Relaxed structures from a DFT study of the gas-phase ligand exchange GaF3 + SiH2Cl2 → GaClF2 + SiH2ClF

They can include metastable forms and fragments. Learned potentials proposed many of the starting structures.

The products' complex (2 Cl, 3 F, 1 Ga, 2 H and 1 Si atoms, singlet), relaxed in ωB97X-D3(BJ):
9
pbc="F F F"
Ga -1.185 -0.956 -0.864
F 0.213 -1.705 -0.078
F -0.966 -0.634 -2.559
F -0.397 0.819 -0.09
Cl 1.452 2.662 1.181
Si 1.062 0.729 0.705
H 2.057 0.254 -0.258
H 0.844 -0.037 1.934
Cl -3.082 -1.133 0.029

The reactants' complex (2 Cl, 3 F, 1 Ga, 2 H and 1 Si atoms, singlet), relaxed in ωB97X-D3(BJ):
9
pbc="F F F"
Ga 0.473 -0.85 1.551
F -0.481 -0.61 2.987
F 1.221 0.59 0.834
F 1.305 -2.357 1.29
Cl -1.182 -0.837 -0.214
Si -0.322 0.786 -1.295
H 1.011 0.369 -1.733
H -0.49 1.998 -0.494
Cl -1.535 0.911 -2.926
